Relaxed surfaces of Ti8CN7 (Fm-3m)

Miller indices refer to the conventional cell with roughly a = 8.5 Å. A slab's termination, or an adsorbate's site, needn't be the most stable one. Unless it was free, the lattice is the bulk crystal's, which may come from another functional.

A (100) slab with N4Ti4 beyond the crystal's formula (C2N18Ti20), relaxed in r2SCAN:
40
Lattice="6.0017 0 0 0 6.0017 0 0 0 23.2297" pbc="T T F"
N 1.491 1.491 7.329
N 4.511 1.491 7.329
N 1.491 4.511 7.329
N 4.511 4.511 7.329
Ti 0 0 7.49
Ti 3.001 0 7.496
Ti 0 3.001 7.496
Ti 3.001 3.001 7.461
N 0 0 9.459
N 3.001 0 9.495
Ti 1.525 1.525 9.501
Ti 4.477 1.525 9.501
N 0 3.001 9.495
C 3.001 3.001 9.483
Ti 1.525 4.477 9.501
Ti 4.477 4.477 9.501
Ti 3.001 0 11.615
N 1.5 1.5 11.615
N 4.501 1.5 11.615
Ti 0 3.001 11.615
Ti 3.001 3.001 11.576
N 1.5 4.501 11.615
N 4.501 4.501 11.615
Ti 0 0 11.654
C 0 0 13.747
N 3.001 0 13.734
Ti 1.476 1.476 13.728
Ti 4.526 1.476 13.728
N 0 3.001 13.734
Ti 1.476 4.526 13.728
Ti 4.526 4.526 13.728
N 3.001 3.001 13.771
Ti 3.001 0 15.734
Ti 0 3.001 15.734
Ti 3.001 3.001 15.74
Ti 0 0 15.768
N 1.51 1.51 15.901
N 4.491 1.51 15.901
N 1.51 4.491 15.901
N 4.491 4.491 15.901

A (100) slab with CN3Ti4 beyond the crystal's formula (C3N17Ti20), relaxed in r2SCAN:
40
Lattice="6.0017 0 0 0 6.0017 0 0 0 23.1877" pbc="T T F"
C 0 0 7.267
N 3.001 0 7.335
N 0 3.001 7.335
N 3.001 3.001 7.304
Ti 1.495 1.495 7.459
Ti 4.506 1.495 7.459
Ti 1.495 4.506 7.459
Ti 4.506 4.506 7.459
Ti 0 0 9.477
Ti 3.001 0 9.471
N 1.499 1.499 9.464
N 4.502 1.499 9.464
Ti 0 3.001 9.471
Ti 3.001 3.001 9.495
N 1.499 4.502 9.464
N 4.502 4.502 9.464
N 0 0 11.594
N 3.001 0 11.594
Ti 1.513 1.513 11.594
Ti 4.489 1.513 11.594
N 0 3.001 11.594
C 3.001 3.001 11.594
Ti 1.513 4.489 11.594
Ti 4.489 4.489 11.594
Ti 0 0 13.71
Ti 3.001 0 13.716
N 1.499 1.499 13.724
N 4.502 1.499 13.724
Ti 0 3.001 13.716
Ti 3.001 3.001 13.693
N 1.499 4.502 13.724
N 4.502 4.502 13.724
Ti 1.495 1.495 15.729
Ti 4.506 1.495 15.729
Ti 1.495 4.506 15.729
Ti 4.506 4.506 15.729
C 0 0 15.92
N 3.001 0 15.853
N 0 3.001 15.853
N 3.001 3.001 15.884

A (100) slab with N22Ti24 beyond the crystal's formula (C2N36Ti40), relaxed in r2SCAN:
78
Lattice="8.4877 0 0 0 8.4877 0 0 0 23.2297" pbc="T T F"
N 2.123 0 7.346
N 6.365 0 7.346
N 0 2.115 7.317
N 4.244 2.128 7.341
N 2.126 4.244 7.318
N 6.362 4.244 7.318
N 0 6.373 7.317
N 4.244 6.359 7.341
Ti 0 0 7.491
Ti 4.244 0 7.464
Ti 2.079 2.175 7.511
Ti 6.409 2.175 7.511
Ti 0 4.244 7.48
Ti 4.244 4.244 7.483
Ti 2.079 6.313 7.511
Ti 6.409 6.313 7.511
N 0 0 9.488
Ti 2.139 0 9.506
C 4.244 0 9.477
Ti 6.349 0 9.506
Ti 0 2.087 9.499
N 2.121 2.125 9.512
Ti 4.244 2.105 9.502
N 6.366 2.125 9.512
Ti 2.162 4.244 9.507
N 4.244 4.244 9.479
Ti 6.326 4.244 9.507
Ti 0 6.401 9.499
N 2.121 6.362 9.512
Ti 4.244 6.383 9.502
N 6.366 6.362 9.512
Ti 0 0 11.515
N 2.117 0 11.624
Ti 4.244 0 11.587
N 6.371 0 11.624
N 0 2.122 11.615
Ti 2.077 2.122 11.615
N 4.244 2.122 11.615
Ti 6.411 2.122 11.615
N 2.117 4.244 11.606
Ti 4.244 4.244 11.643
N 6.371 4.244 11.606
N 0 6.366 11.615
Ti 2.077 6.366 11.615
N 4.244 6.366 11.615
Ti 6.411 6.366 11.615
Ti 0 4.244 11.715
Ti 2.162 0 13.723
Ti 6.326 0 13.723
N 2.121 2.119 13.718
Ti 4.244 2.139 13.727
N 6.366 2.119 13.718
Ti 0 2.157 13.73
N 0 4.244 13.742
Ti 2.139 4.244 13.723
Ti 6.349 4.244 13.723
Ti 0 6.331 13.73
Ti 4.244 6.349 13.727
N 2.121 6.369 13.718
N 6.366 6.369 13.718
N 4.244 0 13.751
C 4.244 4.244 13.753
Ti 4.244 0 15.747
Ti 2.079 2.069 15.719
Ti 6.409 2.069 15.719
Ti 0 4.244 15.739
Ti 2.079 6.419 15.719
Ti 6.409 6.419 15.719
Ti 0 0 15.75
Ti 4.244 4.244 15.765
N 2.126 0 15.912
N 6.362 0 15.912
N 0 2.129 15.913
N 4.244 2.116 15.888
N 2.123 4.244 15.884
N 6.365 4.244 15.884
N 0 6.358 15.913
N 4.244 6.372 15.888

A (100) slab with N6Ti8 beyond the crystal's formula (C4N34Ti40), relaxed in r2SCAN:
78
Lattice="8.4877 0 0 0 8.4877 0 0 0 23.2297" pbc="T T F"
N 2.104 0 7.339
N 6.384 0 7.339
N 0 2.107 7.337
N 4.244 2.129 7.307
N 2.131 4.244 7.311
N 6.357 4.244 7.311
N 0 6.381 7.337
N 4.244 6.358 7.307
Ti 4.244 4.244 7.427
Ti 0 0 7.486
Ti 4.244 0 7.458
Ti 2.16 2.164 7.506
Ti 6.327 2.164 7.506
Ti 0 4.244 7.456
Ti 2.16 6.324 7.506
Ti 6.327 6.324 7.506
N 0 0 9.468
Ti 2.131 0 9.504
C 4.244 0 9.481
Ti 6.357 0 9.504
Ti 0 2.146 9.501
N 2.121 2.125 9.507
Ti 4.244 2.07 9.495
N 6.366 2.125 9.507
C 0 4.244 9.486
Ti 2.063 4.244 9.507
Ti 6.424 4.244 9.507
Ti 0 6.342 9.501
N 2.121 6.363 9.507
Ti 4.244 6.418 9.495
N 6.366 6.363 9.507
Ti 4.244 0 11.52
Ti 0 0 11.625
N 2.126 0 11.624
N 6.361 0 11.624
N 0 2.122 11.615
Ti 2.162 2.122 11.615
N 4.244 2.122 11.615
Ti 6.325 2.122 11.615
Ti 0 4.244 11.604
N 2.126 4.244 11.605
N 6.361 4.244 11.605
N 0 6.366 11.615
Ti 2.162 6.366 11.615
N 4.244 6.366 11.615
Ti 6.325 6.366 11.615
Ti 4.244 4.244 11.709
C 0 0 13.744
Ti 2.063 0 13.722
Ti 6.424 0 13.722
Ti 0 2.098 13.728
N 2.121 2.119 13.723
N 6.366 2.119 13.723
Ti 4.244 2.174 13.734
Ti 2.131 4.244 13.726
C 4.244 4.244 13.749
Ti 6.357 4.244 13.726
Ti 4.244 6.314 13.734
Ti 0 6.39 13.728
N 2.121 6.369 13.723
N 6.366 6.369 13.723
N 0 4.244 13.762
Ti 2.16 2.08 15.724
Ti 6.327 2.08 15.724
Ti 0 4.244 15.743
Ti 2.16 6.408 15.724
Ti 6.327 6.408 15.724
Ti 0 0 15.774
Ti 4.244 0 15.802
Ti 4.244 4.244 15.771
N 2.131 0 15.919
N 6.357 0 15.919
N 0 2.137 15.892
N 4.244 2.114 15.922
N 2.104 4.244 15.89
N 6.384 4.244 15.89
N 0 6.35 15.892
N 4.244 6.373 15.922
